Relaxed surfaces of Na4CrO4 (P-1)

Miller indices refer to the conventional cell with roughly a = 5.7 Å, b = 5.7 Å, c = 8.6 Å, alpha = 81.3°, beta = 71.3°, gamma = 68.3°. A slab's termination, or an adsorbate's site, needn't be the most stable one. Unless it was free, the lattice is the bulk crystal's, which may come from another functional.

A (01-1) slab (8 Cr, 32 Na and 32 O atoms), relaxed in r2SCAN:
72
Lattice="9.901 0 0 -0.9495 11.299 0 0 0 23.0295" pbc="T T F"
Na 1.645 3.693 7.74
Na 1.171 9.343 7.74
O 3.933 3.133 7.846
Na 6.243 3.055 7.835
Na 5.768 8.705 7.835
O 3.459 8.783 7.846
O 9.291 4.194 8.127
O 8.816 9.843 8.127
Na 7.638 5.596 8.508
Na 7.163 11.246 8.508
Na 3.033 1.234 8.719
Na 2.558 6.884 8.719
O 0.798 1.864 8.984
O 0.324 7.513 8.984
O 7.666 1.964 9.181
Cr 9.229 2.829 9.222
O 7.192 7.613 9.181
Cr 8.754 8.479 9.222
Cr 4.083 3.853 9.453
O 5.685 4.646 9.528
Cr 3.609 9.502 9.453
O 5.21 10.295 9.529
O 2.659 4.875 9.766
O 2.184 10.525 9.766
Na 0.405 5.472 10.052
Na -0.07 11.122 10.052
Na 5.903 1.12 10.35
Na 5.428 6.769 10.35
O 3.969 2.449 10.559
O 3.494 8.098 10.559
O 9.325 3.519 10.878
O 8.85 9.168 10.878
Na 1.665 2.788 11.006
Na 1.19 8.437 11.006
Na 7.043 3.74 11.19
Na 6.568 9.389 11.19
Na 3.393 0.529 11.839
Na 2.918 6.178 11.839
Na 8.771 1.481 12.023
Na 8.296 7.13 12.023
O 1.111 0.75 12.151
O 0.636 6.399 12.151
O 6.467 1.82 12.471
O 5.992 7.469 12.471
Na 4.533 3.149 12.679
Na 4.059 8.798 12.679
Na -0.345 4.446 12.978
Na -0.82 10.095 12.978
O 7.302 5.043 13.263
O 6.828 10.692 13.263
O 4.277 5.272 13.501
O 3.802 10.922 13.501
Cr 6.353 0.416 13.576
Cr 5.878 6.065 13.576
Cr 1.207 1.439 13.808
O 2.77 2.305 13.848
Cr 0.732 7.089 13.808
O 2.295 7.954 13.848
O 9.638 2.405 14.046
O 9.163 8.054 14.046
Na 7.403 3.034 14.311
Na 6.928 8.684 14.311
Na 2.324 4.322 14.522
Na 1.849 9.971 14.522
O 1.145 0.075 14.903
O 0.67 5.724 14.903
O 6.503 1.136 15.184
Na 4.193 1.213 15.194
O 6.028 6.785 15.184
Na 3.718 6.863 15.195
Na 8.791 0.575 15.289
Na 8.316 6.225 15.289

A (01-1) slab with OH added as an adsorbate (8 Cr, 1 H, 32 Na and 33 O atoms, net moment 0.3 μB), relaxed in r2SCAN with the first 36 atoms held:
74
Lattice="9.901 0 0 -0.9495 11.299 0 0 0 23.0295" pbc="T T F"
Na 1.645 3.693 6.49
Na 1.171 9.343 6.49
O 3.933 3.133 6.596
Na 6.243 3.055 6.585
Na 5.768 8.705 6.585
O 3.459 8.783 6.596
O 9.291 4.194 6.877
O 8.816 9.843 6.877
Na 7.638 5.596 7.258
Na 7.163 11.246 7.258
Na 3.033 1.234 7.469
Na 2.558 6.884 7.469
O 0.798 1.864 7.734
O 0.324 7.513 7.734
O 7.666 1.964 7.931
O 7.192 7.613 7.931
Cr 9.229 2.829 7.972
Cr 8.754 8.479 7.972
Cr 4.083 3.853 8.203
Cr 3.609 9.502 8.203
O 5.685 4.646 8.278
O 5.21 10.295 8.279
O 2.659 4.875 8.516
O 2.184 10.525 8.516
Na 0.405 5.472 8.802
Na -0.07 11.122 8.802
Na 5.903 1.12 9.1
Na 5.428 6.769 9.1
O 3.969 2.449 9.309
O 3.494 8.098 9.309
O 9.325 3.519 9.628
O 8.85 9.168 9.628
Na 1.665 2.788 9.756
Na 1.19 8.437 9.756
Na 7.043 3.74 9.94
Na 6.568 9.389 9.94
Na 2.901 6.092 10.529
Na 3.419 0.47 10.562
Na 8.748 1.462 10.807
Na 8.365 7.136 10.758
O 1.103 0.766 10.886
O 0.685 6.449 10.919
O 6.466 1.841 11.222
O 6.126 7.541 11.183
Na 4.461 3.098 11.44
Na 4.064 8.65 11.506
Na -0.239 4.437 11.709
Na -0.803 10.06 11.746
O 4.516 5.286 11.846
O 7.436 5.1 11.946
O 3.869 10.828 12.114
O 6.859 10.768 12.079
Cr 5.996 6.1 12.205
Cr 6.312 0.437 12.348
Cr 1.236 1.371 12.547
Cr 0.762 7.062 12.595
O 2.707 2.285 12.657
O 2.291 7.878 12.749
O 9.2 8.013 12.808
O -0.174 2.405 12.901
Na 7.423 3.071 13.011
Na 6.911 8.716 13.074
Na 2.089 10.051 13.419
O 0.58 5.665 13.606
O 0.166 11.284 13.567
O 6.045 6.712 13.824
O 6.449 1.219 13.927
Na 8.745 0.565 14.021
Na 3.675 6.015 13.964
Na 8.302 6.215 14.027
Na 1.561 3.761 14.158
Na 4.346 2.155 14.349
O 3.503 4.055 15.184
H 3.691 4.267 16.1

A (01-1) slab with OH added as an adsorbate (8 Cr, 1 H, 32 Na and 33 O atoms, net moment 0.6 μB), relaxed in r2SCAN with the first 36 atoms held:
74
Lattice="9.901 0 0 -0.9495 11.299 0 0 0 23.0295" pbc="T T F"
Na 1.645 3.693 6.49
Na 1.171 9.343 6.49
O 3.933 3.133 6.596
Na 6.243 3.055 6.585
Na 5.768 8.705 6.585
O 3.459 8.783 6.596
O 9.291 4.194 6.877
O 8.816 9.843 6.877
Na 7.638 5.596 7.258
Na 7.163 11.246 7.258
Na 3.033 1.234 7.469
Na 2.558 6.884 7.469
O 0.798 1.864 7.734
O 0.324 7.513 7.734
O 7.666 1.964 7.931
O 7.192 7.613 7.931
Cr 9.229 2.829 7.972
Cr 8.754 8.479 7.972
Cr 4.083 3.853 8.203
Cr 3.609 9.502 8.203
O 5.685 4.646 8.278
O 5.21 10.295 8.279
O 2.659 4.875 8.516
O 2.184 10.525 8.516
Na 0.405 5.472 8.802
Na -0.07 11.122 8.802
Na 5.903 1.12 9.1
Na 5.428 6.769 9.1
O 3.969 2.449 9.309
O 3.494 8.098 9.309
O 9.325 3.519 9.628
O 8.85 9.168 9.628
Na 1.665 2.788 9.756
Na 1.19 8.437 9.756
Na 7.043 3.74 9.94
Na 6.568 9.389 9.94
Na 3.35 0.504 10.518
Na 2.97 6.082 10.508
Na 8.798 1.504 10.765
Na 8.274 7.136 10.82
O 1.077 0.779 10.867
O 0.735 6.395 10.933
O 6.568 1.887 11.225
O 5.972 7.49 11.25
Na 4.579 3.142 11.486
Na 3.942 8.738 11.493
Na -0.737 10.092 11.67
Na 9.5 4.465 11.785
O 4.027 10.939 11.835
O 7.228 4.996 11.935
O 6.92 10.757 11.929
Cr 6.45 0.446 12.229
O 4.235 5.311 12.256
Cr 5.87 6.067 12.337
Cr 1.211 1.428 12.523
O 2.765 2.27 12.506
Cr 0.787 7.077 12.575
O -0.674 8.05 12.72
O 9.671 2.375 12.836
O 2.185 8.078 12.889
Na 7.435 3.033 13.167
Na 6.877 8.779 13.2
Na 2.332 4.279 13.299
O 1.339 0.065 13.6
Na 3.786 0.491 13.629
O 0.662 5.755 13.692
O 6.485 1 13.843
O 6.017 6.748 13.945
Na 3.731 6.876 14.016
Na 8.832 0.234 14.169
Na 8.295 6.746 14.387
Na 0.281 9.335 14.381
O 8.071 9.324 15.098
H 7.617 9.346 15.943

A (01-1) slab (8 Cr, 32 Na and 32 O atoms), relaxed in r2SCAN with the first 36 atoms held:
72
Lattice="9.901 0 0 -0.9495 11.299 0 0 0 23.0295" pbc="T T F"
Na 1.645 3.693 6.49
Na 1.171 9.343 6.49
O 3.933 3.133 6.596
Na 6.243 3.055 6.585
Na 5.768 8.705 6.585
O 3.459 8.783 6.596
O 9.291 4.194 6.877
O 8.816 9.843 6.877
Na 7.638 5.596 7.258
Na 7.163 11.246 7.258
Na 3.033 1.234 7.469
Na 2.558 6.884 7.469
O 0.798 1.864 7.734
O 0.324 7.513 7.734
O 7.666 1.964 7.931
O 7.192 7.613 7.931
Cr 9.229 2.829 7.972
Cr 8.754 8.479 7.972
Cr 4.083 3.853 8.203
Cr 3.609 9.502 8.203
O 5.685 4.646 8.278
O 5.21 10.295 8.279
O 2.659 4.875 8.516
O 2.184 10.525 8.516
Na 0.405 5.472 8.802
Na -0.07 11.122 8.802
Na 5.903 1.12 9.1
Na 5.428 6.769 9.1
O 3.969 2.449 9.309
O 3.494 8.098 9.309
O 9.325 3.519 9.628
O 8.85 9.168 9.628
Na 1.665 2.788 9.756
Na 1.19 8.437 9.756
Na 7.043 3.74 9.94
Na 6.568 9.389 9.94
Na 3.43 0.447 10.528
Na 2.884 6.128 10.552
Na 8.787 1.497 10.811
Na 8.324 7.14 10.758
O 1.164 0.783 10.919
O 0.626 6.406 10.904
O 6.463 1.831 11.23
O 6.089 7.538 11.189
Na 4.412 3.117 11.494
Na 4.082 8.741 11.466
Na -0.303 4.452 11.685
Na -0.812 10.071 11.727
O 4.427 5.279 11.949
O 7.418 5.083 11.992
O 6.852 10.723 12.028
Cr 5.955 6.086 12.232
Cr 6.36 0.427 12.329
O 3.809 10.925 12.259
Cr 1.248 1.379 12.599
Cr 0.731 7.075 12.563
O 2.297 7.913 12.595
O 9.179 8.06 12.809
O 2.712 2.345 12.877
O -0.203 2.415 12.905
Na 7.391 3.067 13.042
Na 6.902 8.683 13.068
Na 1.892 9.916 13.33
O 0.658 5.738 13.709
O 0.177 11.297 13.656
Na 3.585 6.449 13.753
O 6.524 1.148 13.94
O 5.974 6.734 13.878
Na 8.774 0.537 14.022
Na 4.251 1.199 14.005
Na 1.358 3.754 14.014
Na 8.282 6.246 14.005

A (01-1) slab with O2H added as an adsorbate (8 Cr, 1 H, 32 Na and 34 O atoms, net moment 0.1 μB), relaxed in r2SCAN with the first 36 atoms held:
75
Lattice="9.901 0 0 -0.9495 11.299 0 0 0 23.0295" pbc="T T F"
Na 1.645 3.693 6.49
Na 1.171 9.343 6.49
O 3.933 3.133 6.596
Na 6.243 3.055 6.585
Na 5.768 8.705 6.585
O 3.459 8.783 6.596
O 9.291 4.194 6.877
O 8.816 9.843 6.877
Na 7.638 5.596 7.258
Na 7.163 11.246 7.258
Na 3.033 1.234 7.469
Na 2.558 6.884 7.469
O 0.798 1.864 7.734
O 0.324 7.513 7.734
O 7.666 1.964 7.931
O 7.192 7.613 7.931
Cr 9.229 2.829 7.972
Cr 8.754 8.479 7.972
Cr 4.083 3.853 8.203
Cr 3.609 9.502 8.203
O 5.685 4.646 8.278
O 5.21 10.295 8.279
O 2.659 4.875 8.516
O 2.184 10.525 8.516
Na 0.405 5.472 8.802
Na -0.07 11.122 8.802
Na 5.903 1.12 9.1
Na 5.428 6.769 9.1
O 3.969 2.449 9.309
O 3.494 8.098 9.309
O 9.325 3.519 9.628
O 8.85 9.168 9.628
Na 1.665 2.788 9.756
Na 1.19 8.437 9.756
Na 7.043 3.74 9.94
Na 6.568 9.389 9.94
Na 3.324 0.469 10.468
Na 2.972 6.127 10.565
Na 8.826 1.48 10.744
O 1.125 0.794 10.906
O 0.656 6.412 10.899
Na 8.291 7.149 10.858
O 6.625 1.91 11.185
O 5.983 7.49 11.266
Na 4.55 2.969 11.469
Na 3.98 8.797 11.493
Na -0.327 4.38 11.742
Na -0.748 10.073 11.736
O 3.979 11.02 11.748
O 6.942 10.718 11.937
O 7.366 5.102 12.027
O 4.4 5.136 12.062
Cr 6.451 0.432 12.153
Cr 5.875 6.046 12.327
Cr 1.216 1.428 12.574
Cr 0.797 6.976 12.568
O 2.733 2.294 12.689
O 2.318 7.798 12.722
O 9.63 2.327 12.815
O -0.561 8.053 12.922
Na 7.367 3.033 13.088
Na 6.722 8.762 13.162
Na 2.607 4.44 13.388
O 1.152 0.025 13.607
O 0.628 5.578 13.555
Na 4.017 0.629 13.833
O 6.472 0.997 13.838
O 6.028 6.708 13.939
Na 8.79 0.526 14.022
Na 8.303 6.203 14.024
Na 1.35 9.469 14.016
Na 4.011 7.73 14.408
H 5.12 10.768 14.423
O 4.876 9.807 14.544
O 3.431 9.894 14.903
